Relaxed structures from a DFT study of an adatom of Pd on free-standing monolayer h-BN

They can include metastable forms and reference structures, such as a clean host or a free molecule. Learned potentials proposed many of the starting structures, and made any amorphous part.

A slab (B81N81Pd, charge -1, net moment 1 μB), relaxed in HSE06:
163
Lattice="22.4557 0 0 -11.2278 19.4472 0 0 0 16" pbc="T T F"
N 1.24 16.561 6.647
N 3.734 16.561 6.65
B 2.488 17.282 6.647
N 2.487 18.722 6.646
B 1.24 19.442 6.649
N 7.48 1.435 6.717
N 9.974 1.435 6.671
N 12.468 1.436 6.65
N 14.962 1.435 6.658
N 17.456 1.435 6.697
B 8.722 2.155 6.695
B 11.219 2.155 6.661
B 13.717 2.155 6.655
B 16.214 2.155 6.68
B 18.711 2.154 6.74
N 8.725 3.596 6.698
N 11.22 3.596 6.664
N 13.716 3.596 6.659
N 16.211 3.596 6.684
N 18.706 3.596 6.745
B 7.471 4.314 6.726
B 9.97 4.316 6.68
B 12.468 4.316 6.662
B 14.966 4.316 6.672
B 17.465 4.314 6.712
N 7.477 5.757 6.718
N 9.972 5.757 6.68
N 12.468 5.757 6.665
N 14.964 5.757 6.674
N 17.459 5.757 6.707
B 6.224 6.474 6.732
B 8.722 6.476 6.695
B 11.219 6.477 6.672
B 13.717 6.477 6.67
B 16.214 6.476 6.689
B 18.712 6.474 6.724
N -3.749 7.919 6.707
N -1.255 7.921 6.727
N 1.24 7.923 6.739
N 3.735 7.921 6.73
N 6.23 7.919 6.71
N 8.725 7.918 6.687
N 11.22 7.918 6.673
N 13.716 7.918 6.672
N 16.211 7.918 6.685
B -2.5 8.637 6.71
B -0.006 8.638 6.722
B 2.487 8.638 6.723
B 4.98 8.637 6.71
B 7.475 8.637 6.693
B 9.971 8.638 6.679
B 12.468 8.639 6.674
B 14.965 8.638 6.68
B 17.461 8.637 6.693
N -4.997 10.08 6.687
N -2.502 10.081 6.693
N -0.007 10.082 6.697
N 2.488 10.082 6.696
N 4.982 10.081 6.69
N 7.477 10.08 6.683
N 9.973 10.08 6.678
N 12.468 10.08 6.679
N 14.963 10.08 6.682
B -3.749 10.8 6.688
B -1.254 10.799 6.689
B 1.24 10.799 6.689
B 3.734 10.799 6.685
B 6.229 10.799 6.681
B 8.724 10.8 6.68
B 11.22 10.801 6.682
B 13.716 10.801 6.685
B 16.212 10.8 6.686
N -6.245 12.241 6.69
N -3.749 12.241 6.683
N -1.254 12.241 6.676
N 1.24 12.242 6.672
N 3.735 12.241 6.67
N 6.23 12.241 6.672
N 8.725 12.241 6.68
N 11.22 12.241 6.69
N 13.716 12.241 6.694
B -4.997 12.962 6.689
B -2.502 12.961 6.678
B -0.007 12.961 6.669
B 2.488 12.961 6.665
B 4.982 12.961 6.667
B 7.477 12.962 6.676
B 9.973 12.964 6.691
B 12.468 12.965 6.702
B 14.963 12.964 6.699
N -7.492 14.402 6.713
N -4.996 14.401 6.693
N -2.501 14.401 6.674
N -0.007 14.401 6.66
N 2.487 14.401 6.654
N 4.982 14.401 6.66
N 7.477 14.401 6.677
N 9.972 14.402 6.702
N 12.468 14.402 6.721
B -6.245 15.125 6.711
B -3.75 15.122 6.686
B -1.255 15.122 6.665
B 1.24 15.121 6.654
B 3.735 15.122 6.654
B 6.23 15.122 6.669
B 8.726 15.125 6.697
B 11.221 15.128 6.727
B 13.715 15.128 6.733
N -6.243 16.561 6.726
N -3.748 16.561 6.69
N -1.254 16.561 6.662
N 6.228 16.561 6.671
N 8.723 16.561 6.71
B -4.998 17.284 6.716
B -2.503 17.282 6.678
B -0.008 17.282 6.654
B 4.983 17.282 6.661
B 7.479 17.284 6.697
B 9.973 17.288 6.75
N -4.994 18.721 6.731
N -2.5 18.721 6.681
N -0.007 18.722 6.652
N 4.981 18.721 6.664
N 7.474 18.721 6.71
B -3.752 19.443 6.71
B -1.256 19.442 6.668
B 3.736 19.442 6.655
B 6.232 19.443 6.69
N 4.988 1.434 6.794
N 19.948 1.434 6.774
B 6.225 2.154 6.76
N 6.23 3.596 6.762
B 4.972 4.311 6.803
B 19.964 4.311 6.788
N -2.502 5.758 6.756
N -0.008 5.763 6.793
N 2.488 5.764 6.799
N 4.982 5.758 6.767
B -1.25 6.475 6.761
B 1.24 6.475 6.782
B 3.73 6.475 6.767
N -8.739 16.562 6.763
N 11.22 16.562 6.757
B -7.493 17.288 6.763
B 12.468 17.295 6.796
N -7.488 18.719 6.793
N 9.968 18.72 6.779
B -6.247 19.444 6.778
B 8.728 19.444 6.759
B 2.489 0.007 6.876
B 22.446 0.007 6.867
N -0.023 1.427 6.941
B 3.726 2.149 6.879
B 21.209 2.149 6.864
N -1.256 3.598 6.852
N 3.736 3.598 6.867
B 0.003 4.313 6.874
B 2.477 4.313 6.881
N -9.988 18.721 6.857
N 2.503 1.427 6.951
N 1.24 3.615 6.951
B 1.239 2.156 7.26
Pd 1.205 2.139 9.354

A slab (B81N81Pd, charge -2), relaxed in r2SCAN+rVV10:
163
Lattice="22.4948 0 0 -11.2474 19.4811 0 0 0 16" pbc="T T F"
N 0.002 1.442 6.92
N 2.512 1.438 7.035
N 5.006 1.44 7.013
N 7.503 1.441 6.999
N 10.001 1.441 6.991
N 12.499 1.441 6.991
N 14.997 1.441 7
N 17.494 1.44 7.014
N 19.988 1.438 7.034
B 3.749 2.16 7.03
B 6.25 2.162 7.009
B 8.75 2.162 6.997
B 11.25 2.162 6.992
B 13.75 2.162 6.997
B 16.25 2.162 7.01
B 18.75 2.16 7.03
N -1.249 3.617 7.033
N 1.254 3.617 7.034
N 3.753 3.607 7.032
N 6.252 3.606 7.012
N 8.751 3.606 6.999
N 11.25 3.606 6.995
N 13.749 3.606 7
N 16.248 3.606 7.013
N 18.747 3.607 7.032
B -2.493 4.328 7.03
B 0.002 4.33 7.026
B 2.498 4.328 7.03
B 4.997 4.325 7.02
B 7.499 4.326 7.005
B 10 4.327 6.997
B 12.501 4.327 6.998
B 15.001 4.327 7.006
B 17.502 4.326 7.021
N -2.498 5.775 7.013
N 0.003 5.777 7.005
N 2.503 5.775 7.012
N 5.002 5.771 7.011
N 7.501 5.771 7.002
N 10 5.771 6.997
N 12.5 5.771 6.998
N 14.999 5.771 7.004
N 17.498 5.772 7.013
B -3.745 6.492 7.009
B -1.247 6.493 7.005
B 1.251 6.493 7.004
B 3.75 6.492 7.008
B 6.249 6.491 7.004
B 8.749 6.492 6.999
B 11.25 6.492 6.997
B 13.751 6.492 7
B 16.251 6.491 7.006
N -3.747 7.937 6.999
N -1.247 7.939 6.994
N 1.252 7.939 6.993
N 3.752 7.937 6.996
N 6.251 7.936 6.997
N 8.75 7.935 6.996
N 11.25 7.935 6.996
N 13.749 7.935 6.997
N 16.249 7.936 6.999
B -4.995 8.657 6.996
B -2.496 8.657 6.993
B 0.002 8.658 6.99
B 2.501 8.657 6.992
B 5 8.657 6.994
B 7.5 8.657 6.995
B 10 8.657 6.996
B 12.5 8.657 6.997
B 15 8.657 6.997
N -4.996 10.101 6.99
N -2.497 10.102 6.985
N 0.002 10.102 6.982
N 2.502 10.102 6.984
N 5.001 10.101 6.988
N 7.501 10.1 6.992
N 10 10.1 6.996
N 12.5 10.1 6.997
N 14.999 10.1 6.994
B -6.245 10.822 6.991
B -3.746 10.822 6.986
B -1.247 10.822 6.981
B 1.252 10.822 6.981
B 3.751 10.822 6.984
B 6.25 10.822 6.989
B 8.75 10.822 6.995
B 11.25 10.823 6.998
B 13.75 10.822 6.996
N -6.245 12.264 6.99
N -3.746 12.265 6.982
N -1.247 12.265 6.977
N 1.252 12.265 6.976
N 3.751 12.265 6.981
N 6.25 12.264 6.988
N 8.75 12.264 6.997
N 11.25 12.264 7.002
N 13.75 12.264 6.998
B -7.495 12.987 6.995
B -4.996 12.986 6.986
B -2.497 12.986 6.979
B 0.002 12.986 6.975
B 2.502 12.986 6.978
B 5.001 12.986 6.984
B 7.5 12.987 6.994
B 10 12.988 7.003
B 12.5 12.988 7.004
N -7.494 14.428 6.998
N -4.995 14.428 6.986
N -2.496 14.429 6.978
N 0.002 14.429 6.974
N 2.501 14.429 6.977
N 5 14.428 6.985
N 7.499 14.428 6.997
N 10 14.428 7.01
N 12.5 14.428 7.011
B -8.745 15.152 7.008
B -6.245 15.151 6.993
B -3.746 15.15 6.983
B -1.247 15.15 6.976
B 1.252 15.15 6.976
B 3.751 15.15 6.981
B 6.25 15.151 6.992
B 8.75 15.152 7.007
B 11.25 15.155 7.019
N -8.742 16.591 7.013
N -6.243 16.592 6.995
N -3.745 16.592 6.984
N -1.247 16.593 6.978
N 1.252 16.593 6.978
N 3.75 16.592 6.984
N 6.248 16.592 6.995
N 8.747 16.591 7.012
N 11.25 16.592 7.03
B -9.994 17.318 7.029
B -7.495 17.315 7.006
B -4.996 17.315 6.992
B -2.497 17.314 6.983
B 0.003 17.314 6.98
B 2.502 17.315 6.983
B 5.001 17.315 6.991
B 7.5 17.315 7.005
B 9.998 17.318 7.029
N -9.987 18.751 7.033
N -7.49 18.755 7.005
N -4.993 18.756 6.996
N -2.495 18.757 6.987
N 0.002 18.757 6.983
N 2.5 18.757 6.987
N 4.998 18.756 6.996
N 7.495 18.755 7.006
N 9.992 18.751 7.033
B -8.744 19.479 7.027
B -6.246 19.479 7.006
B -3.747 19.479 6.994
B -1.247 19.479 6.987
B 1.252 19.479 6.987
B 3.752 19.479 6.994
B 6.251 19.479 7.006
B 8.749 19.479 7.026
B -1.25 2.164 7.091
B 1.254 2.164 7.094
B -11.245 19.477 7.091
Pd 0.011 1.443 9.08

A slab (B81N81Pd, charge -2), relaxed in r2SCAN+rVV10:
163
Lattice="22.4948 0 0 -11.2474 19.4811 0 0 0 16" pbc="T T F"
N -10.005 18.764 6.921
B 4.99 0.001 7.022
B 7.49 0.003 7
B 9.99 0.004 6.986
B 12.49 0.004 6.982
B 14.99 0.004 6.987
B 17.49 0.003 7.002
B 19.99 0.001 7.025
N 4.993 1.448 7.024
N 7.492 1.447 7.003
N 9.991 1.447 6.989
N 12.49 1.447 6.985
N 14.989 1.447 6.99
N 17.488 1.447 7.005
N 19.987 1.448 7.027
N -0.009 1.458 7.03
N 2.494 1.458 7.028
B -1.254 2.169 7.025
B 1.242 2.171 7.022
B 3.738 2.169 7.023
B 6.237 2.167 7.012
B 8.739 2.168 6.996
B 11.239 2.168 6.987
B 13.74 2.168 6.987
B 16.241 2.168 6.997
B 18.742 2.167 7.014
N -1.258 3.616 7.008
N 1.242 3.618 7
N 3.743 3.616 7.006
N 6.241 3.613 7.003
N 8.741 3.612 6.993
N 11.24 3.612 6.987
N 13.739 3.612 6.988
N 16.239 3.612 6.995
N 18.738 3.613 7.005
B -0.007 4.334 7
B 2.491 4.334 6.999
B 4.99 4.333 7
B 7.489 4.332 6.995
B 9.989 4.333 6.989
B 12.49 4.333 6.987
B 14.99 4.333 6.99
B 17.49 4.332 6.997
B 19.99 4.333 7.002
N -2.507 5.779 6.99
N -0.008 5.78 6.988
N 2.492 5.78 6.987
N 4.992 5.779 6.989
N 7.491 5.777 6.988
N 9.99 5.777 6.987
N 12.49 5.777 6.986
N 14.989 5.777 6.987
N 17.489 5.777 6.99
B -1.257 6.498 6.985
B 1.242 6.499 6.983
B 3.741 6.498 6.984
B 6.24 6.498 6.986
B 8.74 6.498 6.986
B 11.24 6.498 6.986
B 13.74 6.498 6.987
B 16.24 6.498 6.987
B 18.739 6.498 6.987
N -3.756 7.942 6.98
N -1.257 7.943 6.977
N 1.242 7.943 6.974
N 3.742 7.943 6.976
N 6.241 7.942 6.979
N 8.74 7.941 6.983
N 11.24 7.941 6.986
N 13.739 7.941 6.987
N 16.239 7.941 6.984
B -2.506 8.663 6.976
B -0.007 8.663 6.972
B 2.492 8.663 6.972
B 4.991 8.663 6.975
B 7.49 8.663 6.981
B 9.99 8.663 6.986
B 12.49 8.664 6.989
B 14.989 8.663 6.987
B 17.489 8.663 6.982
N -5.006 10.105 6.98
N -2.506 10.106 6.972
N -0.007 10.107 6.967
N 2.492 10.107 6.967
N 4.991 10.106 6.971
N 7.49 10.105 6.979
N 9.99 10.105 6.988
N 12.49 10.106 6.993
N 14.989 10.105 6.989
B -3.756 10.827 6.976
B -1.257 10.827 6.968
B 1.242 10.827 6.965
B 3.741 10.827 6.968
B 6.241 10.827 6.975
B 8.74 10.828 6.986
B 11.24 10.829 6.995
B 13.739 10.829 6.995
B 16.239 10.828 6.986
N -6.254 12.269 6.989
N -3.755 12.269 6.976
N -1.256 12.27 6.967
N 1.242 12.27 6.964
N 3.741 12.27 6.967
N 6.24 12.269 6.976
N 8.739 12.269 6.989
N 11.239 12.27 7.003
N 13.74 12.27 7.003
B -5.006 12.992 6.984
B -2.506 12.992 6.972
B -0.007 12.992 6.965
B 2.492 12.992 6.965
B 4.991 12.992 6.972
B 7.49 12.992 6.984
B 9.99 12.993 7
B 12.49 12.996 7.011
B 14.99 12.993 7
N -7.502 14.432 7.005
N -5.003 14.433 6.986
N -2.505 14.434 6.974
N -0.007 14.434 6.967
N 2.491 14.434 6.967
N 4.989 14.434 6.974
N 7.488 14.433 6.987
N 9.987 14.432 7.006
N 12.49 14.433 7.024
B -8.754 15.159 7.022
B -6.255 15.156 6.997
B -3.756 15.156 6.982
B -1.257 15.156 6.972
B 1.242 15.156 6.968
B 3.741 15.156 6.972
B 6.241 15.156 6.983
B 8.74 15.156 6.999
B 11.238 15.159 7.023
N -8.747 16.593 7.027
N -6.251 16.596 6.998
N -3.753 16.598 6.986
N -1.256 16.598 6.976
N 1.242 16.599 6.972
N 3.74 16.598 6.977
N 6.238 16.598 6.988
N 8.735 16.596 7
N 11.232 16.593 7.028
B -7.504 17.32 7.019
B -5.006 17.32 6.998
B -2.507 17.32 6.984
B -0.007 17.32 6.976
B 2.492 17.32 6.976
B 4.991 17.32 6.985
B 7.491 17.32 7
B 9.988 17.32 7.021
N -7.496 18.76 7.027
N -5.002 18.762 7.005
N -2.505 18.763 6.989
N -0.007 18.763 6.98
N 2.491 18.763 6.981
N 4.989 18.763 6.99
N 7.487 18.762 7.008
N 9.98 18.76 7.03
B 2.495 0.006 7.085
B 22.485 0.006 7.089
B 12.49 17.318 7.086
Pd -10.011 18.766 9.079

A slab (B81N81Pd, charge -2), relaxed in HSE06:
163
Lattice="22.4557 0 0 -11.2278 19.4472 0 0 0 16" pbc="T T F"
B 9.98 0 6.729
B 12.475 0 6.718
B 14.97 0 6.727
N 9.981 1.44 6.733
N 12.475 1.44 6.721
N 14.969 1.44 6.73
B 11.227 2.16 6.727
B 13.723 2.16 6.726
B 16.219 2.16 6.747
N 11.228 3.601 6.728
N 13.723 3.601 6.727
N 16.218 3.601 6.748
B 9.979 4.321 6.738
B 12.475 4.321 6.727
B 14.972 4.321 6.736
N 9.98 5.762 6.736
N 12.475 5.762 6.726
N 14.97 5.762 6.734
B 8.73 6.481 6.745
B 11.227 6.482 6.729
B 13.723 6.482 6.728
B 16.22 6.481 6.743
N 8.732 7.923 6.737
N 11.227 7.923 6.727
N 13.723 7.923 6.726
N 16.218 7.923 6.735
B -4.989 8.642 6.739
B 7.483 8.642 6.74
B 9.979 8.643 6.73
B 12.475 8.643 6.726
B 14.971 8.643 6.729
N -4.99 10.084 6.73
N -2.495 10.085 6.735
N 0 10.086 6.74
N 2.495 10.085 6.74
N 4.99 10.085 6.735
N 7.485 10.084 6.73
N 9.98 10.084 6.728
N 12.475 10.084 6.727
N 14.97 10.084 6.727
B -6.237 10.804 6.729
B -3.742 10.804 6.729
B -1.247 10.804 6.732
B 1.247 10.804 6.733
B 3.742 10.804 6.732
B 6.237 10.804 6.729
B 8.732 10.804 6.729
B 11.227 10.805 6.729
B 13.723 10.805 6.729
N -6.238 12.245 6.73
N -3.742 12.245 6.724
N -1.248 12.245 6.72
N 1.247 12.245 6.719
N 3.742 12.245 6.72
N 6.237 12.245 6.723
N 8.732 12.245 6.729
N 11.228 12.245 6.735
N 13.723 12.245 6.735
B -7.485 12.967 6.738
B -4.99 12.965 6.729
B -2.495 12.965 6.721
B 0 12.965 6.717
B 2.495 12.965 6.716
B 4.99 12.965 6.72
B 7.485 12.965 6.727
B 9.98 12.967 6.737
B 12.475 12.967 6.743
N -4.99 14.405 6.734
N -2.495 14.405 6.719
N 0 14.405 6.711
N 2.495 14.405 6.711
N 4.989 14.405 6.718
N 7.484 14.405 6.731
N 9.98 14.406 6.749
B -6.238 15.127 6.75
B -3.743 15.126 6.73
B -1.248 15.126 6.715
B 1.247 15.126 6.71
B 3.742 15.126 6.714
B 6.237 15.126 6.728
B 8.732 15.127 6.748
N -3.741 16.565 6.738
N -1.247 16.566 6.717
N 1.247 16.566 6.71
N 3.742 16.566 6.715
N 6.236 16.565 6.734
B -2.495 17.286 6.731
B 0 17.286 6.714
B 2.495 17.286 6.713
B 4.99 17.286 6.728
N -2.494 18.726 6.737
N 0 18.726 6.717
N 2.494 18.726 6.716
N 4.988 18.726 6.734
B 4.99 0 6.816
B 7.485 0 6.76
B 17.466 0 6.757
B 19.96 0 6.812
N 4.995 1.438 6.83
N 7.487 1.439 6.767
N 17.463 1.439 6.763
N 19.955 1.438 6.827
B 6.236 2.159 6.8
B 8.731 2.16 6.75
B 18.715 2.159 6.796
N 6.238 3.601 6.799
N 8.733 3.601 6.751
N 18.712 3.601 6.795
B -2.49 4.318 6.826
B 4.984 4.318 6.828
B 7.482 4.32 6.771
B 17.469 4.32 6.768
N -2.495 5.763 6.798
N -0.001 5.767 6.832
N 2.496 5.767 6.832
N 4.99 5.763 6.799
N 7.485 5.762 6.762
N 17.466 5.762 6.76
B -3.74 6.48 6.77
B -1.245 6.482 6.801
B 1.247 6.482 6.819
B 3.74 6.482 6.801
B 6.234 6.48 6.772
N -3.742 7.923 6.751
N -1.248 7.925 6.769
N 1.247 7.926 6.779
N 3.743 7.925 6.769
N 6.237 7.923 6.753
B -2.494 8.643 6.752
B 0 8.643 6.763
B 2.494 8.643 6.763
B 4.989 8.643 6.753
N -7.485 14.406 6.75
N 12.475 14.406 6.759
B -8.733 15.129 6.769
B 11.228 15.129 6.767
N -8.732 16.566 6.796
N -6.236 16.565 6.766
N 8.731 16.565 6.763
N 11.227 16.566 6.794
B -9.98 17.293 6.823
B -7.485 17.288 6.798
B -4.99 17.287 6.76
B 7.485 17.287 6.757
B 9.98 17.289 6.795
N -7.481 18.724 6.829
N -4.988 18.725 6.776
N 7.482 18.725 6.772
N 9.976 18.724 6.825
B -0.003 0.003 6.891
B 2.498 0.003 6.893
B -1.246 2.157 6.892
B 3.741 2.157 6.896
N -1.249 3.602 6.879
N 3.744 3.602 6.879
B 0.004 4.322 6.896
B 2.49 4.322 6.897
N -9.981 18.725 6.872
N -0.014 1.433 6.951
N 2.509 1.433 6.955
N 1.247 3.617 6.958
B 1.247 2.16 7.156
Pd 1.273 2.114 9.29

A slab (B81N81Pd), relaxed in HSE06:
163
Lattice="22.4557 0 0 -11.2278 19.4472 0 0 0 16" pbc="T T F"
B 7.494 0.004 0.03
B 9.988 0.004 0.017
B 12.483 0.004 0.017
B 14.977 0.004 0.03
N 7.494 1.445 0.032
N 9.988 1.445 0.018
N 12.483 1.445 0.018
N 14.977 1.445 0.032
B 6.247 2.165 0.046
B 8.741 2.165 0.024
B 11.235 2.165 0.017
B 13.73 2.165 0.024
B 16.224 2.165 0.047
N 6.246 3.606 0.046
N 8.741 3.606 0.025
N 11.235 3.606 0.018
N 13.73 3.606 0.025
N 16.225 3.606 0.047
B 7.493 4.326 0.033
B 9.988 4.326 0.02
B 12.483 4.326 0.02
B 14.977 4.326 0.033
N 4.998 5.767 0.047
N 7.493 5.767 0.03
N 9.988 5.766 0.02
N 12.483 5.766 0.02
N 14.978 5.767 0.031
N 17.472 5.767 0.049
B -3.736 6.488 0.05
B 3.751 6.488 0.048
B 6.246 6.487 0.035
B 8.74 6.487 0.024
B 11.235 6.487 0.02
B 13.73 6.487 0.024
B 16.225 6.487 0.036
N -3.736 7.928 0.037
N -1.24 7.929 0.042
N 1.255 7.929 0.041
N 3.751 7.928 0.036
N 6.246 7.928 0.029
N 8.74 7.927 0.023
N 11.235 7.927 0.021
N 13.73 7.927 0.024
N 16.225 7.928 0.03
B -4.983 8.648 0.031
B -2.488 8.649 0.035
B 0.008 8.649 0.036
B 2.503 8.648 0.034
B 4.998 8.648 0.029
B 7.493 8.648 0.025
B 9.988 8.647 0.023
B 12.483 8.647 0.023
B 14.978 8.648 0.026
N -4.983 10.088 0.026
N -2.488 10.089 0.026
N 0.008 10.089 0.026
N 2.503 10.089 0.025
N 4.998 10.088 0.024
N 7.493 10.088 0.024
N 9.988 10.088 0.026
N 12.483 10.088 0.026
N 14.978 10.088 0.026
B -6.23 10.808 0.026
B -3.735 10.809 0.024
B -1.24 10.809 0.023
B 1.255 10.809 0.022
B 3.75 10.809 0.023
B 6.245 10.808 0.024
B 8.74 10.808 0.027
B 11.235 10.808 0.029
B 13.73 10.808 0.028
N -6.23 12.248 0.027
N -3.735 12.249 0.021
N -1.24 12.249 0.018
N 1.255 12.249 0.017
N 3.75 12.249 0.02
N 6.245 12.248 0.025
N 8.74 12.248 0.033
N 11.235 12.248 0.037
N 13.731 12.248 0.034
B -7.477 12.968 0.033
B -4.982 12.969 0.025
B -2.487 12.969 0.019
B 0.008 12.969 0.016
B 2.503 12.969 0.017
B 4.997 12.969 0.023
B 7.492 12.968 0.032
B 9.988 12.968 0.041
B 12.483 12.968 0.041
N -7.477 14.408 0.041
N -4.982 14.409 0.027
N -2.487 14.409 0.017
N 0.008 14.41 0.014
N 2.502 14.409 0.016
N 4.997 14.409 0.025
N 7.492 14.408 0.039
B -6.229 15.129 0.036
B -3.735 15.13 0.022
B -1.24 15.13 0.015
B 1.255 15.13 0.014
B 3.75 15.13 0.021
B 6.245 15.129 0.035
N -6.229 16.569 0.043
N -3.734 16.57 0.024
N -1.24 16.57 0.015
N 1.255 16.57 0.014
N 3.749 16.57 0.023
N 6.244 16.569 0.042
B -4.982 17.29 0.035
B -2.487 17.29 0.019
B 0.008 17.291 0.014
B 2.502 17.29 0.019
B 4.997 17.29 0.034
N -4.981 18.73 0.04
N -2.487 18.731 0.021
N 0.008 18.731 0.014
N 2.502 18.731 0.02
N 4.996 18.731 0.039
B 2.506 0.002 0.109
B 5 0.004 0.058
B 17.471 0.004 0.058
B 19.964 0.002 0.11
N 2.51 1.443 0.123
N 5.001 1.444 0.063
N 17.47 1.444 0.063
N 19.96 1.443 0.126
B 3.754 2.165 0.09
B 18.717 2.165 0.092
N -1.242 3.613 0.125
N 1.257 3.613 0.123
N 3.752 3.606 0.084
N 18.719 3.607 0.086
B -2.489 4.329 0.092
B 0.007 4.33 0.107
B 2.504 4.329 0.09
B 4.998 4.326 0.059
B 17.472 4.326 0.06
N -2.489 5.769 0.065
N 0.007 5.77 0.072
N 2.504 5.769 0.064
B -1.241 6.489 0.06
B 1.256 6.489 0.059
N 9.988 14.409 0.054
N 12.483 14.409 0.054
B -8.724 15.128 0.054
B 8.739 15.128 0.053
B 11.235 15.129 0.066
N -8.723 16.568 0.069
N 8.738 16.568 0.068
N 11.235 16.569 0.091
B -9.971 17.287 0.096
B -7.476 17.289 0.061
B 7.491 17.289 0.06
B 9.986 17.287 0.096
N -9.967 18.725 0.127
N -7.475 18.729 0.072
N 7.49 18.73 0.072
N 9.982 18.725 0.128
N 0.008 1.445 0.171
B -1.253 2.173 0.191
B 1.268 2.173 0.188
B -11.22 19.436 0.193
Pd 0.002 1.44 2.326

A slab (B81N81Pd), relaxed in HSE06:
163
Lattice="22.4557 0 0 -11.2278 19.4472 0 0 0 16" pbc="T T F"
N 7.483 5.77 6.848
N 9.978 5.769 6.848
N 12.472 5.769 6.85
B 1.245 6.491 6.85
B 3.74 6.49 6.847
B 6.235 6.49 6.846
B 8.73 6.49 6.847
B 11.225 6.489 6.85
N -3.746 7.93 6.849
N -1.251 7.931 6.843
N 1.245 7.931 6.84
N 3.74 7.931 6.839
N 6.235 7.93 6.841
N 8.73 7.93 6.847
B -2.498 8.651 6.845
B -0.003 8.651 6.84
B 2.492 8.651 6.837
B 4.987 8.651 6.839
B 7.482 8.65 6.845
N -2.498 10.091 6.845
N -0.003 10.091 6.838
N 2.492 10.091 6.836
N 4.987 10.091 6.84
N 7.482 10.091 6.849
B -1.25 10.811 6.843
B 1.245 10.811 6.837
B 3.74 10.811 6.839
B 6.235 10.811 6.847
N -1.25 12.252 6.846
N 1.245 12.252 6.84
N 3.739 12.252 6.843
B -0.003 12.972 6.845
B 2.492 12.972 6.843
N -0.003 14.412 6.849
N 2.492 14.412 6.848
B 1.245 15.133 6.85
B 4.991 0.007 6.923
B 7.484 0.007 6.88
B 9.978 0.007 6.86
B 12.472 0.007 6.855
B 14.967 0.007 6.863
B 17.461 0.007 6.884
B 19.954 0.007 6.926
N 4.989 1.449 6.913
N 7.483 1.448 6.876
N 9.978 1.448 6.858
N 12.472 1.448 6.854
N 14.967 1.448 6.861
N 17.462 1.448 6.881
N 19.956 1.449 6.917
B -1.252 2.171 6.919
B 1.245 2.172 6.933
B 3.741 2.171 6.916
B 6.236 2.168 6.885
B 8.73 2.168 6.862
B 11.225 2.168 6.853
B 13.72 2.168 6.855
B 16.215 2.168 6.867
B 18.709 2.168 6.891
N -1.252 3.611 6.888
N 1.245 3.612 6.891
N 3.741 3.611 6.883
N 6.235 3.609 6.869
N 8.73 3.609 6.856
N 11.225 3.609 6.851
N 13.72 3.609 6.853
N 16.215 3.609 6.862
N 18.709 3.609 6.876
B -2.499 4.33 6.873
B -0.003 4.331 6.878
B 2.493 4.331 6.876
B 4.988 4.33 6.867
B 7.483 4.329 6.857
B 9.978 4.329 6.851
B 12.472 4.329 6.85
B 14.967 4.329 6.855
B 17.462 4.329 6.864
N -2.499 5.77 6.857
N -0.003 5.771 6.857
N 2.492 5.771 6.855
N 4.988 5.77 6.851
N 14.967 5.769 6.853
N 17.462 5.77 6.856
B -3.746 6.49 6.853
B -1.251 6.49 6.852
B 13.72 6.489 6.852
B 16.215 6.49 6.853
N 11.225 7.93 6.853
N 13.72 7.93 6.855
N 16.215 7.93 6.853
B -4.993 8.65 6.852
B 9.977 8.65 6.853
B 12.472 8.65 6.858
B 14.967 8.65 6.857
N -4.993 10.091 6.856
N 9.977 10.09 6.861
N 12.472 10.09 6.869
N 14.968 10.09 6.865
B -6.24 10.81 6.865
B -3.745 10.811 6.853
B 8.73 10.81 6.86
B 11.225 10.811 6.873
B 13.72 10.811 6.874
N -6.24 12.251 6.875
N -3.745 12.251 6.859
N 6.234 12.251 6.854
N 8.729 12.251 6.871
N 11.225 12.251 6.889
N 13.72 12.251 6.891
B -7.487 12.97 6.891
B -4.992 12.971 6.871
B -2.498 12.972 6.855
B 4.987 12.972 6.851
B 7.482 12.971 6.868
B 9.977 12.97 6.889
B 12.472 12.971 6.903
N -7.486 14.41 6.908
N -4.992 14.411 6.88
N -2.497 14.412 6.86
N 4.986 14.412 6.858
N 7.481 14.411 6.878
N 9.975 14.41 6.907
N 12.472 14.411 6.931
B -8.734 15.129 6.936
B -6.239 15.131 6.9
B -3.745 15.132 6.872
B -1.25 15.132 6.856
B 3.739 15.132 6.855
B 6.234 15.132 6.871
B 8.728 15.131 6.899
B 11.223 15.13 6.936
N -6.238 16.572 6.911
N -3.744 16.573 6.878
N -1.25 16.573 6.859
N 1.245 16.573 6.853
N 3.739 16.573 6.859
N 6.233 16.573 6.878
N 8.727 16.572 6.912
B -7.484 17.291 6.947
B -4.991 17.293 6.895
B -2.497 17.293 6.868
B -0.003 17.293 6.856
B 2.492 17.293 6.856
B 4.986 17.293 6.869
B 7.48 17.293 6.897
B 9.974 17.291 6.948
N -4.99 18.734 6.898
N -2.497 18.734 6.869
N -0.003 18.734 6.856
N 2.492 18.734 6.857
N 4.986 18.734 6.871
N 7.479 18.734 6.901
B 2.505 0.015 7.023
B 22.44 0.015 7.023
N -0.005 1.455 6.954
N 2.494 1.455 6.952
N -8.73 16.568 6.967
N 11.219 16.568 6.968
B 12.472 17.279 7.033
N -9.983 18.735 7.009
N -7.481 18.732 6.959
N 9.97 18.732 6.961
Pd -9.977 18.725 9.164
